Relaxed crystal structures

RuNF2 (Pmma), relaxed in r2SCAN+rVV10:
{"group": "Pmma", "cell": {"a": 5.355, "b": 4.026, "c": 5.343}, "sites": [["Ru", "2e", 0.25, 0, 0.2085], ["N", "2a", 0, 0, 0], ["F", "2c", 0, 0, 0.5], ["F", "2f", 0.25, 0.5, 0.2622]]}

RuNF2 (C2/c), relaxed in r2SCAN+rVV10:
{"group": "C2/c", "cell": {"a": 14.244, "b": 4.815, "c": 5.736, "beta": 102.52}, "sites": [["Ru", "8f", 0.1515, 0.2497, 0.0979], ["N", "8f", 0.0344, 0.0619, 0.0191], ["F", "8f", 0.1072, 0.5758, 0.8803], ["F", "8f", 0.2106, 0.9315, 0.3303]]}

RuNF2 (Cc), relaxed in r2SCAN+rVV10:
{"group": "Cc", "cell": {"a": 9.495, "b": 4.885, "c": 5.303, "beta": 129.01}, "sites": [["Ru", "4a", 0, 0.2159, 0], ["N", "4a", 0.0391, 0.0575, 0.3339], ["F", "4a", 0.9125, 0.5634, 0.0793], ["F", "4a", 0.7356, 0.0915, 0.7183]]}

RuNF2 (C2/c), relaxed in r2SCAN+rVV10:
{"group": "C2/c", "cell": {"a": 27.695, "b": 4.789, "c": 5.486, "beta": 91.78}, "sites": [["Ru", "8f", 0.0776, 0.2406, 0.0376], ["Ru", "8f", 0.2118, 0.2689, 0.1221], ["N", "8f", 0.0171, 0.0637, 0.0036], ["N", "8f", 0.2305, 0.5535, 0.3304], ["F", "8f", 0.0552, 0.572, 0.8423], ["F", "8f", 0.1026, 0.9225, 0.2337], ["F", "8f", 0.1429, 0.4212, 0.0931], ["F", "8f", 0.1852, 0.9335, 0.921]]}

Ru2N2F3 (C2/c), relaxed in r2SCAN+rVV10:
{"group": "C2/c", "cell": {"a": 12.287, "b": 4.786, "c": 5.418, "beta": 104.59}, "sites": [["Ru", "8f", 0.1608, 0.2675, 0.8206], ["N", "8f", 0.2043, 0.5555, 0.6427], ["F", "8f", 0.0986, 0.9291, 0.9775], ["F", "4e", 0, 0.4183, 0.75]]}

RuNF2 (P21/c), relaxed in r2SCAN+rVV10:
{"group": "P2_1/c", "cell": {"a": 7.126, "b": 4.841, "c": 5.334, "beta": 97.34}, "sites": [["Ru", "4e", 0.1567, 0.0259, 0.1511], ["N", "4e", 0.0767, 0.3083, 0.3413], ["F", "4e", 0.2508, 0.6794, 0.9844], ["F", "4e", 0.4046, 0.15, 0.1792]]}

RuNF2 (P-1), relaxed in r2SCAN+rVV10:
{"group": "P-1", "cell": {"a": 4.834, "b": 6.683, "c": 7.277, "alpha": 100.47, "beta": 68.66, "gamma": 68.01}, "sites": [["Ru", "2i", 0.0337, 0.0849, 0.853], ["Ru", "2i", 0.1426, 0.3564, 0.2527], ["N", "2i", 0.0461, 0.1687, 0.1173], ["N", "2i", 0.982, 0.9765, 0.4304], ["F", "2i", 0.5439, 0.8959, 0.6927], ["F", "2i", 0.4665, 0.698, 0.0135], ["F", "2i", 0.136, 0.3488, 0.7742], ["F", "2i", 0.2305, 0.5609, 0.4537]]}

RuNF2 (P21/c), relaxed in r2SCAN+rVV10:
{"group": "P2_1/c", "cell": {"a": 8.307, "b": 4.651, "c": 11.169, "beta": 119.86}, "sites": [["Ru", "4e", 0.007, -0.0077, 0.1158], ["Ru", "4e", 0.3224, 0.4915, 0.1173], ["N", "4e", 0.1367, 0.2212, 0.0486], ["N", "4e", 0.4654, 0.4374, 0.024], ["F", "4e", 0.2149, 0.711, 0.214], ["F", "4e", 0.2012, 0.7411, 0.9493], ["F", "4e", 0.1117, 0.2365, 0.2945], ["F", "4e", 0.5199, 0.8143, 0.1976]]}

RuNF2 (P21/c), relaxed in r2SCAN+rVV10:
{"group": "P2_1/c", "cell": {"a": 6.278, "b": 8.169, "c": 8.992, "beta": 129.12}, "sites": [["Ru", "4e", 0.2329, 0.9269, 0.0916], ["Ru", "4e", 0.2313, 0.2919, 0.92], ["N", "4e", 0.0906, 0.1206, 0.9514], ["N", "4e", 0.0481, 0.4574, 0.98], ["F", "4e", 0.4055, 0.0501, 0.3369], ["F", "4e", 0.9081, 0.2159, 0.1342], ["F", "4e", 0.6039, 0.8837, 0.1434], ["F", "4e", 0.4327, 0.7492, 0.3032]]}

RuNF2 (C2/m), relaxed in r2SCAN+rVV10:
{"group": "C2/m", "cell": {"a": 9.369, "b": 8.667, "c": 4.755, "beta": 110.19}, "sites": [["Ru", "4g", 0, 0.1474, 0], ["Ru", "4i", 0.2597, 0, 0.7231], ["N", "4i", 0.1212, 0, 0.9015], ["N", "4i", 0.4493, 0, 0.5331], ["F", "8j", 0.127, 0.3365, 0.9697], ["F", "8j", 0.1362, 0.1638, 0.4316]]}

RuNF2 (P21/c), relaxed in r2SCAN+rVV10:
{"group": "P2_1/c", "cell": {"a": 4.631, "b": 8.27, "c": 9.737, "beta": 90.35}, "sites": [["Ru", "4e", 0.0111, 0.9272, 0.1144], ["Ru", "4e", 0.5123, 0.2427, 0.1204], ["N", "4e", 0.7784, 0.1023, 0.0496], ["N", "4e", 0.5627, 0.45, 0.0252], ["F", "4e", 0.3006, 0.0646, 0.2145], ["F", "4e", 0.2538, 0.2385, 0.9539], ["F", "4e", 0.1887, 0.3925, 0.2018], ["F", "4e", 0.7403, 0.2479, 0.2977]]}

RuNF2 (P2/m), relaxed in r2SCAN+rVV10:
{"group": "P2/m", "cell": {"a": 4.6, "b": 8.576, "c": 4.859, "beta": 89.84}, "sites": [["Ru", "2i", 0, 0.1465, 0], ["Ru", "1g", 0.5, 0, 0.5], ["Ru", "1e", 0.5, 0.5, 0], ["N", "2m", 0.2345, 0, 0.1863], ["N", "2n", 0.5471, 0.5, 0.3945], ["F", "4o", 0.2603, 0.1712, 0.6747], ["F", "4o", 0.2223, 0.3351, 0.1408]]}

RuNF2 (C2/c), relaxed in r2SCAN+rVV10:
{"group": "C2/c", "cell": {"a": 9.396, "b": 15.511, "c": 5.593, "beta": 108.03}, "sites": [["Ru", "8f", 0.1348, 0.2215, 0.0481], ["Ru", "8f", 0.2273, 0.0895, 0.6357], ["N", "8f", 0.0625, 0.434, 0.2706], ["N", "8f", 0.2479, 0.1778, 0.8537], ["F", "4e", 0, 0.2619, 0.25], ["F", "4e", 0, 0.7154, 0.25], ["F", "8f", 0.0076, 0.1171, 0.5035], ["F", "8f", 0.1757, 0.0068, 0.8681], ["F", "8f", 0.2362, 0.3379, 0.6391]]}
